Relaxed crystal structures

AgMg2GaTe4 (I-42m), relaxed in HSEsol:
{"group": "I-42m", "cell": {"a": 6.367, "c": 12.382}, "sites": [["Ag", "2a", 0, 0, 0], ["Mg", "4d", 0, 0.5, 0.25], ["Ga", "2b", 0, 0, 0.5], ["Te", "8i", 0.2384, 0.2384, 0.3799]]}

Ag8BiMg16Ga7Te32 (I-42m), relaxed in HSEsol:
{"group": "I-42m", "cell": {"a": 12.813, "c": 24.82}, "sites": [["Ag", "4d", 0, 0.5, 0.25], ["Ag", "4e", 0, 0, 0.2497], ["Ag", "8i", 0.2445, 0.2445, 0.4978], ["Bi", "2a", 0, 0, 0], ["Mg", "16j", 0.0006, 0.2491, 0.3751], ["Mg", "16j", 0.0012, 0.2554, 0.1278], ["Ga", "2b", 0, 0, 0.5], ["Ga", "4c", 0, 0.5, 0], ["Ga", "8i", 0.2489, 0.2489, 0.7508], ["Te", "8i", 0.1178, 0.1178, 0.5603], ["Te", "8i", 0.1304, 0.1304, 0.811], ["Te", "8i", 0.1312, 0.1312, 0.3097], ["Te", "8i", 0.1356, 0.1356, 0.0673], ["Te", "16j", 0.1183, 0.3813, 0.9394], ["Te", "16j", 0.1277, 0.3663, 0.6914]]}

Ag8Mg16Ga7SbTe32 (I-42m), relaxed in HSEsol:
{"group": "I-42m", "cell": {"a": 12.769, "c": 24.92}, "sites": [["Ag", "4d", 0, 0.5, 0.25], ["Ag", "4e", 0, 0, 0.2503], ["Ag", "8i", 0.2448, 0.2448, 0.0021], ["Mg", "16j", 0.0008, 0.2492, 0.1249], ["Mg", "16j", 0.0014, 0.2547, 0.3725], ["Ga", "2a", 0, 0, 0], ["Ga", "4c", 0, 0.5, 0], ["Ga", "8i", 0.2488, 0.2488, 0.7493], ["Sb", "2b", 0, 0, 0.5], ["Te", "8i", 0.1178, 0.1178, 0.9397], ["Te", "8i", 0.1301, 0.1301, 0.6891], ["Te", "8i", 0.131, 0.131, 0.1904], ["Te", "8i", 0.1338, 0.1338, 0.4339], ["Te", "16j", 0.1186, 0.381, 0.5605], ["Te", "16j", 0.1276, 0.3666, 0.8086]]}

Ag8Mg15HgGa8Te32 (I-4), relaxed in HSEsol:
{"group": "I-4", "cell": {"a": 12.767, "c": 24.687}, "sites": [["Ag", "8g", 0.0002, 0.2495, 0.1253], ["Ag", "8g", 0.0006, 0.2482, 0.6238], ["Mg", "2a", 0, 0, 0], ["Mg", "2b", 0, 0, 0.5], ["Mg", "2c", 0, 0.5, 0.25], ["Mg", "4e", 0, 0, 0.25], ["Mg", "4f", 0, 0.5, 0.0001], ["Mg", "8g", 0.2493, 0.25, 0.7497], ["Mg", "8g", 0.2495, 0.2498, 0.0002], ["Hg", "2d", 0, 0.5, 0.75], ["Ga", "8g", 0.0002, 0.2506, 0.3749], ["Ga", "8g", 0.0004, 0.2506, 0.875], ["Te", "8g", 0.1184, 0.132, 0.4356], ["Te", "8g", 0.1191, 0.1309, 0.9351], ["Te", "8g", 0.1192, 0.6305, 0.4349], ["Te", "8g", 0.1189, 0.631, 0.9352], ["Te", "8g", 0.1185, 0.8684, 0.8148], ["Te", "8g", 0.1186, 0.8691, 0.3151], ["Te", "8g", 0.1195, 0.3691, 0.3147], ["Te", "8g", 0.1214, 0.3697, 0.816]]}

Ag7CuMg16Ga8Te32 (I-42m), relaxed in HSEsol:
{"group": "I-42m", "cell": {"a": 12.716, "c": 24.711}, "sites": [["Ag", "2a", 0, 0, 0], ["Ag", "4c", 0, 0.5, 0], ["Ag", "8i", 0.2495, 0.2495, 0.25], ["Cu", "2b", 0, 0, 0.5], ["Mg", "16j", 0.0004, 0.2503, 0.8754], ["Mg", "16j", 0.0008, 0.2476, 0.3755], ["Ga", "4d", 0, 0.5, 0.25], ["Ga", "4e", 0, 0, 0.2495], ["Ga", "8i", 0.2466, 0.2466, 0.5004], ["Te", "8i", 0.119, 0.119, 0.1893], ["Te", "8i", 0.1191, 0.1191, 0.6903], ["Te", "8i", 0.1236, 0.1236, 0.4431], ["Te", "8i", 0.1333, 0.1333, 0.9406], ["Te", "16j", 0.1187, 0.3802, 0.3104], ["Te", "16j", 0.13, 0.3685, 0.5604]]}

Ag8Mg16InGa7Te32 (I-42m), relaxed in HSEsol:
{"group": "I-42m", "cell": {"a": 12.789, "c": 24.742}, "sites": [["Ag", "4d", 0, 0.5, 0.25], ["Ag", "4e", 0, 0, 0.2497], ["Ag", "8i", 0.2474, 0.2474, 0.4995], ["Mg", "16j", 0.0006, 0.2495, 0.375], ["Mg", "16j", 0.0005, 0.2526, 0.1263], ["In", "2a", 0, 0, 0], ["Ga", "2b", 0, 0, 0.5], ["Ga", "4c", 0, 0.5, 0], ["Ga", "8i", 0.2493, 0.2493, 0.7503], ["Te", "8i", 0.1181, 0.1181, 0.5604], ["Te", "8i", 0.1259, 0.1259, 0.0635], ["Te", "8i", 0.1311, 0.1311, 0.3097], ["Te", "8i", 0.1307, 0.1307, 0.8106], ["Te", "16j", 0.1188, 0.381, 0.9398], ["Te", "16j", 0.1293, 0.3676, 0.6906]]}

CaAg8Mg15Ga8Te32 (I-4), relaxed in HSEsol:
{"group": "I-4", "cell": {"a": 12.798, "c": 24.766}, "sites": [["Ag", "8g", 0.0015, 0.2491, 0.3752], ["Ag", "8g", 0.002, 0.2519, 0.8733], ["Ca", "2a", 0, 0, 0], ["Mg", "2b", 0, 0, 0.5], ["Mg", "2c", 0, 0.5, 0.25], ["Mg", "2d", 0, 0.5, 0.75], ["Mg", "4e", 0, 0, 0.2496], ["Mg", "4f", 0, 0.5, 0.5003], ["Mg", "8g", 0.2465, 0.2466, 0.4997], ["Mg", "8g", 0.2494, 0.2494, 0.7503], ["Ga", "8g", 0.0001, 0.75, 0.6255], ["Ga", "8g", 0.0025, 0.2546, 0.1265], ["Te", "8g", 0.1171, 0.1295, 0.5655], ["Te", "8g", 0.1171, 0.8676, 0.1847], ["Te", "8g", 0.1181, 0.3684, 0.6859], ["Te", "8g", 0.1183, 0.6309, 0.0649], ["Te", "8g", 0.1187, 0.6313, 0.5652], ["Te", "8g", 0.1188, 0.8688, 0.6857], ["Te", "8g", 0.1214, 0.3726, 0.1863], ["Te", "8g", 0.129, 0.1406, 0.0693]]}

LuAg8Mg16Ga7Te32 (I-42m), relaxed in HSEsol:
{"group": "I-42m", "cell": {"a": 12.783, "c": 24.859}, "sites": [["Ag", "4d", 0, 0.5, 0.25], ["Ag", "4e", 0, 0, 0.2494], ["Ag", "8i", 0.2461, 0.2461, 0.4985], ["Lu", "2a", 0, 0, 0], ["Mg", "16j", 0.0006, 0.2492, 0.3751], ["Mg", "16j", 0.0019, 0.2547, 0.1274], ["Ga", "2b", 0, 0, 0.5], ["Ga", "4c", 0, 0.5, 0], ["Ga", "8i", 0.249, 0.249, 0.7507], ["Te", "8i", 0.118, 0.118, 0.5602], ["Te", "8i", 0.1299, 0.1299, 0.0653], ["Te", "8i", 0.131, 0.131, 0.3097], ["Te", "8i", 0.1306, 0.1306, 0.8111], ["Te", "16j", 0.1183, 0.381, 0.9395], ["Te", "16j", 0.1279, 0.3664, 0.6913]]}

LiAg7Mg16Ga8Te32 (I-42m), relaxed in HSEsol:
{"group": "I-42m", "cell": {"a": 12.77, "c": 24.642}, "sites": [["Li", "2a", 0, 0, 0], ["Ag", "2b", 0, 0, 0.5], ["Ag", "4c", 0, 0.5, 0], ["Ag", "8i", 0.2498, 0.2498, 0.2498], ["Mg", "16j", 0.0001, 0.2499, 0.3749], ["Mg", "16j", 0.0008, 0.2497, 0.8753], ["Ga", "4d", 0, 0.5, 0.25], ["Ga", "4e", 0, 0, 0.2497], ["Ga", "8i", 0.2496, 0.2496, 0.5001], ["Te", "8i", 0.119, 0.119, 0.1895], ["Te", "8i", 0.1189, 0.1189, 0.69], ["Te", "8i", 0.1308, 0.1308, 0.4399], ["Te", "8i", 0.1306, 0.1306, 0.941], ["Te", "16j", 0.119, 0.3808, 0.8101], ["Te", "16j", 0.1308, 0.369, 0.5603]]}

Ag8Mg16Ga7AlTe32 (I-42m), relaxed in HSEsol:
{"group": "I-42m", "cell": {"a": 12.765, "c": 24.681}, "sites": [["Ag", "4d", 0, 0.5, 0.25], ["Ag", "4e", 0, 0, 0.2502], ["Ag", "8i", 0.2496, 0.2496, 0.0001], ["Mg", "16j", 0.0001, 0.2501, 0.125], ["Mg", "16j", 0.0003, 0.25, 0.375], ["Ga", "2a", 0, 0, 0], ["Ga", "4c", 0, 0.5, 0], ["Ga", "8i", 0.2499, 0.2499, 0.75], ["Al", "2b", 0, 0, 0.5], ["Te", "8i", 0.119, 0.119, 0.44], ["Te", "8i", 0.119, 0.119, 0.9398], ["Te", "8i", 0.1309, 0.1309, 0.19], ["Te", "8i", 0.131, 0.131, 0.6898], ["Te", "16j", 0.119, 0.3809, 0.5601], ["Te", "16j", 0.1309, 0.3691, 0.3101]]}
